Relaxed structures from a DFT study of an O vacancy near the interface of amorphous HfO2 on amorphous InGaZnO4

They can include metastable forms and reference structures, such as a clean host or a free molecule. Learned potentials proposed many of the starting structures, and made any amorphous part.

A reaction's end (Ga20HHf40In20O159Zn20, charge +1), relaxed in r2SCAN:
260
Lattice="11 0 0 0 11 0 0 0 26.3517" pbc="T T T"
O 7.884 1.032 0.015
O 6.08 8.374 0.094
In 1.745 9.289 0.258
O 5.188 0.062 0.433
O 4.404 5.688 0.443
Ga 0.874 4.329 0.718
O 3.47 8.253 0.669
In 9.521 2.172 0.904
O 10.356 5.559 0.875
Zn 5.251 2.007 1
O 0.256 7.928 1.114
O 7.62 9.791 1.522
Zn 6.999 7.521 1.629
O 7.193 5.443 1.713
In 4.857 9.576 1.834
O 0.758 10.287 1.829
In 1.883 1.045 1.919
In 9.706 9.589 1.86
O 0.746 2.838 1.97
O 1.853 5.365 1.974
Zn 7.293 0.606 2.086
O 3.668 2.159 2.173
In 3.664 6.589 2.229
O 8.833 7.485 2.249
O 6.664 2.436 2.306
Ga 9.004 5.521 2.265
Ga 0.689 6.774 2.497
O 9.295 0.816 2.595
O 9.234 3.659 2.651
O 5.374 7.765 2.787
O 3.208 10.452 2.817
Zn 2.979 3.767 2.925
Zn 6.203 4.207 2.922
O 2.021 7.836 3.134
O 5.85 10.882 3.386
O 4.515 4.904 3.463
O 10.468 5.944 3.634
Ga 1.623 9.621 3.584
Zn 4.231 0.945 3.709
In 0.126 3.856 3.791
Zn 8.164 2.483 3.874
O 10.379 9.31 3.917
O 1.237 0.64 4.064
O 7.678 6.048 4.467
In 9.149 7.643 4.511
In 10.208 0.403 4.585
O 2.012 4.029 4.591
In 5.797 7.252 4.776
Ga 6.85 10.427 4.839
O 6.751 3.34 4.975
O 3.685 6.848 4.981
O 7.324 8.704 4.959
O 8.174 0.753 5.175
O 10.201 2.652 5.183
O 3.74 1.778 5.362
O 2.099 9.471 5.438
In 3.674 4.832 5.576
Ga 7.282 4.877 5.827
Zn 5.427 2.214 6.042
In 2.033 0.669 6.067
Ga 3.033 8.056 6.156
O 5.999 0.147 6.322
O 5.677 5.666 6.338
O 9.961 7.574 6.452
O 10.996 10.792 6.48
O 4.799 8.526 6.718
Zn 0.413 8.861 6.746
Ga 10.632 3.116 6.926
Ga 7.765 1.038 7.057
O 8.377 4.962 7.302
O 0.125 4.828 7.352
O 1.852 7.532 7.455
Ga 4.921 10.198 7.481
O 0.999 1.974 7.601
O 3.287 4.53 7.62
Ga 9.808 6.146 7.554
O 6.466 2.302 7.675
Zn 5.66 7.047 7.743
O 3.191 10.832 7.703
O 9.196 2.224 7.756
O 8.501 10.621 7.983
Zn 1.755 5.688 8.073
In 10.399 0.465 8.422
O 7.29 7.341 8.729
In 7.733 3.614 8.835
O 0.624 9.65 8.876
Zn 2.159 2.398 9.019
O 5.777 10.461 9.074
Ga 2.417 10.098 9.222
Ga 4.246 4.631 9.277
O 4.567 6.547 9.267
O 10.367 6.702 9.293
In 7.663 9.277 9.315
Zn 5.575 1.477 9.411
O 3.984 2.74 9.57
Ga 10.979 8.341 10.026
O 3.657 8.995 9.997
O 6.096 4.566 10.067
O 2.464 5.507 10.116
O 9.249 4.095 10.195
O 2.176 0.557 10.309
O 7.216 2.182 10.284
O 10.046 0.951 10.479
Ga 3.219 7.236 10.541
In 6.387 6.646 10.57
O 9.364 8.94 10.659
O 1.348 2.946 10.79
Ga 9.662 5.778 10.751
Ga 4.989 9.902 11.035
O 1.437 7.952 11.111
O 6.523 8.773 11.147
In 7.979 0.584 11.34
O 5.167 0.73 11.306
In 10.336 2.852 11.42
Zn 0.679 0.314 11.488
In 3.452 1.859 11.55
Ga 1.829 4.53 11.603
O 8.221 6.359 11.72
Zn 6.685 3.355 11.803
O 0.013 5.19 11.891
O 4.581 6.798 11.937
O 3.579 3.947 12.098
In 8.591 8.405 12.568
O 4.276 9.493 12.731
O 0.263 9.94 12.667
Ga 4.475 5.27 12.922
O 7.522 1.994 12.961
Ga 1.056 8.324 12.967
O 10.726 1.656 13.101
O 8.14 10.447 13.082
O 2.611 1.071 13.29
O 6.191 4.585 13.289
O 2.07 6.68 13.394
Zn 5.503 8.242 13.402
O 10.428 7.483 13.513
O 1.329 3.936 13.564
Zn 10.039 10.849 13.788
Zn 7.73 5.844 13.895
O 7.206 7.671 13.918
Hf 0.279 5.647 13.959
Zn 3.286 10.377 14.034
Hf 1.316 2.126 14.388
Hf 7.287 0.917 14.637
O 9.473 5.055 14.591
O 1.877 8.857 14.698
O 4.098 5.439 14.769
O 5.545 2.241 15.142
Hf 2.922 7.121 15.235
O 4.641 8.168 15.27
Hf 5.565 4.215 15.442
O 8.866 10.836 15.416
O 0.597 0.307 15.457
O 5.926 10.784 15.734
O 8.324 2.297 15.751
O 1.248 5.915 15.807
O 2.751 2.564 15.87
O 7.221 5.186 15.873
O 0.001 2.728 15.956
H 10.145 7.784 15.965
O 3.244 10.732 15.977
Hf 9.078 4.053 16.286
Hf 9.951 1.024 16.554
Hf 4.448 1.256 16.561
Hf 1.483 9.864 16.576
Hf 5.774 8.968 16.73
O 10.438 7.897 16.885
O 7.463 8.008 16.932
O 2.342 7.9 17.124
O 5.23 4.204 17.371
Hf 1.652 3.269 17.466
O 10.814 4.505 17.499
Hf 0.82 6.462 17.76
O 10.459 10.46 17.799
O 5.021 7.342 17.882
O 5.772 1.435 18.047
O 8.28 4.568 18.045
Hf 6.694 6.024 18.131
O 9.323 2.002 18.242
Hf 8.9 8.713 18.21
O 3.362 2.222 18.283
O 2.278 10.295 18.311
O 5.083 9.866 18.494
O 2.099 5.054 18.565
O 7.925 10.401 18.574
O 0.9 1.98 18.7
Hf 3.545 8.477 19.023
Hf 5.122 3.175 19.184
O 8.046 7.111 19.213
Hf 9.861 3.82 19.317
O 10.593 6.002 19.398
O 1.608 7.61 19.549
Hf 9.64 0.47 19.606
Hf 2.506 0.803 19.718
O 5.809 5.208 19.704
Hf 6.27 0.238 19.768
O 9.988 8.711 19.945
O 6.776 2.426 20.152
O 4.491 1.235 20.375
Hf 1.422 5.673 20.537
O 0.444 0.099 20.579
O 8.649 4.727 20.581
O 4.217 7.542 20.646
O 2.938 9.862 20.592
O 9.654 2.213 20.74
O 4.054 3.817 20.803
O 0.453 3.974 20.757
O 8.12 0.141 20.908
Hf 9.25 6.658 20.954
Hf 0.711 9.08 21.09
O 2.209 1.936 21.413
O 5.961 9.908 21.429
Hf 4.687 5.68 21.631
Hf 7.507 3.463 21.716
O 0.202 6.942 21.77
O 7.888 7.819 21.843
Hf 0.326 2.186 21.919
O 2.577 5.923 22.089
Hf 4.082 2.302 22.345
O 6.537 5.157 22.279
Hf 4.146 9.187 22.272
Hf 7.863 9.761 22.398
O 10.122 9.492 22.523
O 2.057 8.66 22.588
O 4.004 0.176 22.827
O 6.122 2.372 22.841
O 8.986 5.683 22.877
O 5.092 7.354 23.07
O 4.169 4.257 23.231
O 8.669 2.896 23.268
O 0.595 0.774 23.445
O 0.379 3.368 23.52
Hf 7.253 6.703 23.565
Hf 1.519 6.97 23.554
O 8.532 0.059 23.971
O 7.255 8.73 24.107
O 3.237 2.071 24.276
Hf 9.671 4.405 24.376
Hf 10.389 10.379 24.388
O 6.122 0.269 24.529
O 3.952 9.225 24.491
Hf 7.248 2.003 24.607
O 0.081 5.993 24.636
O 2.954 6.324 24.742
Hf 4.116 0.207 24.869
O 5.89 5.808 24.874
O 0.617 8.585 24.89
Hf 1.193 2.023 25.015
Hf 4.014 4.333 25.207
O 8.466 6.304 25.276
Hf 4.599 7.399 25.347
O 8.222 3.594 25.635
O 5.556 2.996 25.681
Hf 7.266 10.011 25.79
O 10.78 0.763 25.895
O 10.738 3.311 25.916
Hf 10.134 7.242 25.919
O 9.299 9.222 25.903
O 2.254 3.667 25.991
O 2.375 0.363 26.094
Zn 6.91 4.9 26.258

A reaction's end (Ga20HHf40In20O159Zn20, charge +1), relaxed in r2SCAN:
260
Lattice="11 0 0 0 11 0 0 0 26.3517" pbc="T T T"
O 7.879 1.033 0.029
O 6.084 8.38 0.095
In 1.748 9.295 0.252
O 5.192 0.071 0.441
O 4.416 5.694 0.451
Ga 0.891 4.339 0.715
O 3.474 8.261 0.673
In 9.522 2.176 0.89
O 10.377 5.577 0.898
Zn 5.261 2.011 0.997
O 0.249 7.948 1.116
O 7.627 9.785 1.526
Zn 7.015 7.537 1.623
O 7.208 5.45 1.713
In 4.859 9.584 1.832
O 0.769 10.295 1.835
In 1.896 1.052 1.912
In 9.715 9.596 1.856
O 0.779 2.86 1.985
O 1.869 5.382 1.966
Zn 7.3 0.607 2.079
O 3.681 2.165 2.175
In 3.667 6.608 2.223
O 6.661 2.44 2.333
Ga 9.014 5.526 2.275
O 8.839 7.488 2.278
Ga 0.684 6.775 2.485
O 9.304 0.818 2.585
O 9.239 3.661 2.661
O 5.386 7.772 2.781
O 3.215 10.462 2.826
Zn 2.966 3.777 2.895
Zn 6.2 4.224 2.898
O 2.011 7.842 3.133
O 5.857 10.889 3.386
O 4.517 4.904 3.456
O 10.479 5.944 3.645
Ga 1.622 9.631 3.573
Zn 4.242 0.958 3.71
In 0.129 3.857 3.797
Zn 8.139 2.501 3.872
O 10.381 9.326 3.922
O 1.234 0.665 4.063
O 7.692 6.055 4.487
In 9.16 7.653 4.514
In 10.206 0.417 4.579
O 2.02 4.04 4.579
In 5.818 7.271 4.764
Ga 6.854 10.441 4.841
O 3.704 6.875 4.95
O 6.75 3.357 5.016
O 7.335 8.721 4.96
O 8.17 0.781 5.161
O 10.209 2.656 5.195
O 3.75 1.785 5.368
O 2.098 9.492 5.424
In 3.688 4.859 5.529
Ga 7.282 4.899 5.856
In 2.029 0.687 6.054
Zn 5.429 2.224 6.064
Ga 3.036 8.076 6.123
O 5.997 0.166 6.318
O 5.682 5.712 6.339
O 9.968 7.574 6.457
O 0.004 10.797 6.48
O 4.787 8.571 6.689
Zn 0.416 8.867 6.737
Ga 10.634 3.113 6.934
Ga 7.765 1.057 7.048
O 0.125 4.83 7.332
O 8.369 4.987 7.341
O 1.853 7.533 7.411
Ga 4.9 10.233 7.474
O 0.997 1.974 7.601
O 3.301 4.53 7.552
Ga 9.817 6.15 7.561
O 6.474 2.301 7.7
Zn 5.669 7.12 7.724
O 3.161 10.852 7.699
O 9.195 2.239 7.775
O 8.508 10.608 7.895
Zn 1.764 5.689 8.016
In 10.385 0.449 8.416
O 7.263 7.468 8.732
In 7.747 3.615 8.867
O 0.616 9.627 8.895
Zn 2.139 2.38 9.037
O 5.708 10.501 9.083
Ga 4.265 4.653 9.18
O 4.527 6.597 9.21
Ga 2.4 10.123 9.222
O 10.378 6.663 9.306
In 7.643 9.4 9.363
Zn 5.553 1.504 9.451
O 3.957 2.769 9.574
O 6.086 4.637 9.868
O 2.445 5.521 10.019
Ga 10.987 8.306 10.047
O 3.621 9.018 10.012
O 2.148 0.572 10.323
O 9.271 4.066 10.269
O 7.152 2.269 10.356
O 10.073 0.92 10.463
In 6.362 6.647 10.508
Ga 3.214 7.237 10.499
O 9.37 8.858 10.681
O 1.287 2.973 10.767
Ga 9.675 5.765 10.788
O 1.44 7.905 11.138
Ga 4.934 9.913 11.081
O 6.446 8.729 11.197
In 7.937 0.54 11.292
O 5.12 0.739 11.347
Zn 0.666 0.254 11.521
In 10.312 2.773 11.473
Ga 1.786 4.578 11.488
In 3.411 1.884 11.573
O 8.194 6.335 11.706
Zn 6.736 3.307 11.911
O 0.065 5.298 11.944
O 4.548 6.759 11.896
O 3.479 3.974 12.091
In 8.365 8.436 12.466
O 0.258 9.86 12.69
O 4.19 9.444 12.751
Ga 4.446 5.249 12.911
O 7.657 1.96 12.973
Ga 1.145 8.302 12.999
O 10.762 1.552 13.098
O 8.103 10.426 13.124
O 2.643 1.02 13.304
O 6.163 4.555 13.25
O 2.055 6.641 13.437
Zn 5.434 8.181 13.397
O 1.278 3.796 13.594
O 10.414 7.488 13.668
Zn 10.004 10.781 13.794
Zn 7.752 5.814 13.899
O 7.155 7.617 13.909
Hf 0.402 5.476 14.051
Zn 3.318 10.336 14.142
Hf 1.34 1.988 14.454
Hf 7.299 0.887 14.65
O 9.516 5.043 14.585
H 10.225 7.842 14.554
O 4.121 5.431 14.756
O 1.86 8.798 14.753
O 5.542 2.212 15.123
Hf 2.964 7.114 15.294
O 4.674 8.156 15.287
O 8.862 10.814 15.45
O 0.573 0.241 15.492
Hf 5.559 4.179 15.454
O 5.919 10.757 15.724
O 8.32 2.282 15.764
O 7.238 5.133 15.823
O 2.763 2.561 15.872
O 1.346 5.83 15.859
O 0.004 2.709 15.969
O 3.198 10.704 16.04
Hf 9.077 4.045 16.29
Hf 9.936 1.038 16.571
Hf 4.426 1.21 16.557
Hf 5.828 8.952 16.749
Hf 1.315 9.736 16.684
O 7.533 8.016 16.914
O 10.712 8.084 17.045
O 2.44 7.854 17.168
O 5.23 4.189 17.371
Hf 1.667 3.305 17.479
O 10.808 4.526 17.488
Hf 0.792 6.517 17.76
O 10.474 10.524 17.845
O 5.086 7.339 17.894
O 5.771 1.414 18.039
O 8.283 4.567 18.041
Hf 6.734 6.029 18.172
Hf 9.016 8.705 18.159
O 9.323 2.022 18.258
O 3.361 2.192 18.276
O 2.204 10.254 18.348
O 5.094 9.859 18.496
O 2.112 5.038 18.605
O 7.97 10.39 18.575
O 0.902 2.054 18.747
Hf 3.564 8.47 19.03
Hf 5.128 3.151 19.178
O 8.106 7.114 19.194
Hf 9.888 3.828 19.325
O 10.615 5.991 19.415
Hf 9.628 0.477 19.623
O 1.626 7.617 19.58
Hf 2.504 0.802 19.715
O 5.832 5.197 19.716
Hf 6.283 0.22 19.756
O 9.996 8.721 19.977
O 6.785 2.417 20.14
O 4.499 1.226 20.37
Hf 1.443 5.661 20.527
O 0.444 0.113 20.597
O 8.661 4.736 20.581
O 4.24 7.53 20.648
O 2.962 9.861 20.595
O 9.646 2.225 20.757
O 4.075 3.805 20.804
O 0.448 3.981 20.801
O 8.112 0.148 20.923
Hf 9.273 6.672 20.955
Hf 0.734 9.075 21.076
O 2.223 1.929 21.415
O 5.97 9.895 21.426
Hf 4.702 5.668 21.632
Hf 7.526 3.453 21.7
O 0.216 6.954 21.78
O 7.883 7.809 21.84
Hf 0.337 2.178 21.913
O 2.595 5.92 22.089
Hf 4.097 2.292 22.341
O 6.553 5.145 22.286
Hf 4.163 9.182 22.271
Hf 7.879 9.752 22.396
O 10.112 9.494 22.54
O 2.072 8.663 22.592
O 4.019 0.172 22.83
O 6.137 2.364 22.838
O 9.004 5.691 22.888
O 5.106 7.349 23.078
O 4.182 4.249 23.234
O 8.676 2.899 23.269
O 0.607 0.77 23.454
O 0.386 3.355 23.53
Hf 1.534 6.969 23.541
Hf 7.263 6.698 23.562
O 8.532 0.066 23.983
O 7.271 8.727 24.111
O 3.246 2.065 24.278
Hf 9.689 4.4 24.366
Hf 10.395 10.383 24.384
O 6.127 0.269 24.536
O 3.96 9.224 24.497
Hf 7.258 1.999 24.599
O 0.099 5.99 24.642
O 2.966 6.322 24.744
Hf 4.123 0.205 24.869
O 5.9 5.805 24.879
O 0.624 8.589 24.891
Hf 1.203 2.028 25.016
Hf 4.031 4.336 25.207
O 8.476 6.303 25.289
Hf 4.608 7.398 25.343
O 8.245 3.583 25.642
O 5.572 2.998 25.685
Hf 7.276 10.01 25.788
O 10.783 0.776 25.904
O 10.754 3.325 25.929
Hf 10.147 7.245 25.91
O 9.307 9.226 25.909
O 2.274 3.664 25.999
O 2.382 0.362 26.102
Zn 6.943 4.908 26.25

A reaction's end (Ga20HHf40In20O159Zn20, charge +1), relaxed in r2SCAN:
260
Lattice="11 0 0 0 11 0 0 0 26.3517" pbc="T T T"
O 8.005 0.994 0.05
O 6.179 8.338 0.062
In 1.818 9.261 0.295
O 5.261 0.053 0.44
O 4.493 5.658 0.388
O 3.562 8.232 0.622
Ga 0.956 4.3 0.721
O 10.386 5.5 0.755
In 9.622 2.121 0.943
Zn 5.284 1.994 1.011
O 0.3 7.875 1.111
O 7.678 9.761 1.508
Zn 7.027 7.477 1.623
O 7.236 5.409 1.68
In 4.902 9.573 1.829
O 0.793 10.251 1.844
In 1.916 1.02 1.945
In 9.744 9.526 1.862
O 0.801 2.828 1.995
O 1.898 5.371 1.955
Zn 7.335 0.587 2.079
In 3.72 6.562 2.147
O 3.697 2.142 2.186
Ga 9.067 5.483 2.167
O 6.682 2.423 2.349
O 8.853 7.434 2.263
Ga 0.75 6.769 2.532
O 9.324 0.782 2.622
O 9.264 3.633 2.63
O 5.394 7.749 2.77
O 3.232 10.44 2.826
Zn 3.014 3.75 2.939
Zn 6.235 4.222 2.947
O 2.086 7.853 3.09
O 5.872 10.87 3.379
O 4.529 4.926 3.464
O 10.495 5.907 3.591
Ga 1.643 9.616 3.594
Zn 4.254 0.925 3.727
In 0.12 3.821 3.807
Zn 8.151 2.493 3.904
O 10.351 9.267 3.928
O 1.196 0.644 4.07
O 7.604 6.038 4.505
In 9.096 7.601 4.5
In 10.159 0.36 4.6
O 2.007 4.029 4.574
In 5.734 7.266 4.788
Ga 6.816 10.42 4.875
O 6.713 3.346 5.008
O 3.625 6.878 4.997
O 7.278 8.693 4.962
O 8.122 0.759 5.198
O 10.126 2.666 5.194
O 3.686 1.762 5.352
O 2.023 9.481 5.439
In 3.617 4.879 5.581
Ga 7.192 4.89 5.875
Zn 5.357 2.22 6.04
In 1.943 0.708 6.084
Ga 2.938 8.07 6.176
O 5.915 0.143 6.33
O 5.59 5.694 6.369
O 9.868 7.555 6.457
O 10.916 10.812 6.51
O 4.696 8.568 6.713
Zn 0.292 8.879 6.772
Ga 10.51 3.13 6.949
Ga 7.661 1.052 7.082
O 10.988 4.845 7.376
O 8.23 5.006 7.385
O 1.721 7.552 7.444
Ga 4.781 10.234 7.489
O 0.874 2.005 7.617
O 3.155 4.577 7.587
Ga 9.678 6.165 7.603
O 6.348 2.309 7.69
O 3.036 10.841 7.698
O 9.067 2.272 7.793
Zn 5.524 7.101 7.763
O 8.395 10.626 7.976
Zn 1.618 5.71 8.082
In 10.261 0.504 8.473
O 7.082 7.505 8.805
In 7.572 3.633 8.888
O 0.428 9.668 8.912
Zn 1.888 2.471 9.146
O 5.56 10.526 9.108
Ga 4.083 4.676 9.241
O 4.335 6.604 9.229
Ga 2.22 10.157 9.229
Zn 5.393 1.526 9.445
O 10.114 6.694 9.359
In 7.498 9.42 9.471
O 3.781 2.806 9.58
O 5.908 4.66 9.95
O 3.462 9.028 9.934
O 2.239 5.53 10.111
Ga 10.773 8.35 10.068
O 2.022 0.655 10.281
O 6.987 2.236 10.333
O 9.925 1.059 10.526
O 8.846 4.166 10.467
Ga 2.991 7.275 10.498
In 6.151 6.709 10.555
O 0.991 3.041 10.836
O 9.172 8.823 10.788
Ga 9.331 5.887 10.868
Ga 4.735 9.978 11.022
O 1.257 7.969 11.082
In 7.879 0.554 11.277
O 6.214 8.777 11.312
O 5.001 0.782 11.364
In 3.322 1.945 11.548
Zn 0.581 0.527 11.569
Ga 1.503 4.629 11.635
In 10 2.912 11.67
Zn 6.67 3.384 11.856
O 7.871 6.454 11.876
O 4.343 6.781 11.906
O 10.698 5.292 11.967
O 3.22 3.975 12.155
O 3.851 9.511 12.617
O 0.21 10.033 12.624
In 8.335 8.464 12.733
O 7.804 2.106 12.902
Ga 4.262 5.239 12.876
Ga 0.861 8.372 12.94
O 10.692 1.728 13.243
Zn 5.185 8.263 13.178
O 8.106 10.518 13.165
O 2.486 1.181 13.265
O 5.917 4.479 13.262
O 1.737 6.693 13.348
O 10.181 7.599 13.477
O 0.963 4.067 13.646
Zn 10.096 10.874 13.879
Hf 10.881 5.758 14.042
Zn 7.223 5.918 13.965
Zn 3.064 10.446 14.019
O 6.848 7.843 14.17
Hf 1.352 2.301 14.453
Hf 7.431 0.978 14.593
O 9.027 5.202 14.662
O 3.833 5.469 14.673
O 1.639 8.891 14.713
Hf 2.682 7.132 15.12
O 4.389 8.144 15.051
O 5.728 2.114 15.336
O 0.634 0.475 15.462
Hf 4.893 3.954 15.534
O 6.143 10.58 15.502
O 8.968 10.981 15.509
O 3.029 2.957 15.559
O 8.505 2.408 15.721
O 0.989 5.996 15.809
O 6.547 5.238 15.86
O 3.163 10.793 15.914
Hf 5.904 8.685 16.208
Hf 8.293 4.232 16.298
O 0.524 2.866 16.353
Hf 10.085 1.253 16.603
Hf 1.347 9.891 16.602
Hf 4.816 0.672 16.739
H 10.719 4.035 16.778
O 7.598 7.915 16.949
O 2.407 7.872 17.084
O 10.692 8.243 17.114
O 10.068 4.62 17.322
Hf 2.334 3.234 17.518
O 4.445 4.001 17.471
Hf 0.783 6.693 17.689
O 5.083 7.393 17.712
O 5.033 9.915 17.843
O 10.603 10.703 17.789
O 3.44 1.638 18.045
O 7.251 4.282 18.029
O 6.074 1.494 18.142
Hf 6.703 6.289 18.206
Hf 9.026 8.791 18.166
O 2.243 10.191 18.343
O 9.496 2.023 18.387
O 1.973 5.042 18.468
O 8.061 10.476 18.67
Hf 3.626 8.557 18.852
O 1.173 2.365 18.958
Hf 5.621 3.341 19.114
O 8.27 7.129 19.218
Hf 10.385 3.649 19.344
O 10.748 5.966 19.354
O 1.716 7.684 19.538
Hf 9.844 0.4 19.692
Hf 2.696 0.765 19.749
O 5.765 5.479 19.706
Hf 6.586 0.421 19.916
O 10.101 9.057 19.904
O 7.047 2.442 20.306
O 8.826 4.553 20.27
O 4.7 1.203 20.368
Hf 1.579 5.746 20.447
O 4.345 7.619 20.533
O 3.217 9.891 20.51
O 0.703 0.136 20.624
O 4.38 3.762 20.698
O 9.947 2.194 20.826
Hf 9.39 6.42 20.899
O 0.626 4.087 20.955
Hf 0.844 9.094 21.043
O 8.346 0.21 21.057
O 2.467 1.959 21.447
O 6.207 9.867 21.375
Hf 4.814 5.71 21.569
O 0.291 6.963 21.702
Hf 7.887 3.513 21.822
O 8.193 7.701 21.876
Hf 0.603 2.188 21.988
O 2.731 5.957 22.01
O 6.692 5.146 22.167
Hf 4.352 9.175 22.172
Hf 4.339 2.297 22.292
Hf 8.1 9.669 22.39
O 2.218 8.668 22.513
O 10.294 9.492 22.54
O 9.087 5.299 22.707
O 4.214 0.168 22.794
O 6.384 2.43 22.883
O 5.261 7.318 22.98
O 4.295 4.238 23.157
O 8.945 2.748 23.379
O 0.779 0.738 23.485
Hf 7.362 6.633 23.507
Hf 1.665 6.981 23.481
O 0.613 3.338 23.607
O 8.652 10.973 24.015
O 7.351 8.681 24.059
O 3.429 2.069 24.295
Hf 9.834 4.349 24.441
O 4.114 9.182 24.421
Hf 10.538 10.364 24.41
O 0.222 5.984 24.541
O 6.245 0.269 24.561
Hf 7.429 1.96 24.621
O 3.08 6.295 24.668
Hf 4.242 0.162 24.838
O 6.013 5.782 24.836
O 0.757 8.569 24.881
Hf 1.356 1.977 25.061
Hf 4.088 4.285 25.135
O 8.661 6.271 25.077
Hf 4.723 7.373 25.295
O 5.665 3.034 25.735
O 8.317 3.594 25.651
Hf 10.268 7.22 25.839
Hf 7.381 9.964 25.766
O 10.913 0.713 25.933
O 10.85 3.227 25.945
O 9.406 9.168 25.895
O 2.362 3.644 26.02
O 2.496 0.305 26.092
Zn 6.851 4.739 26.277
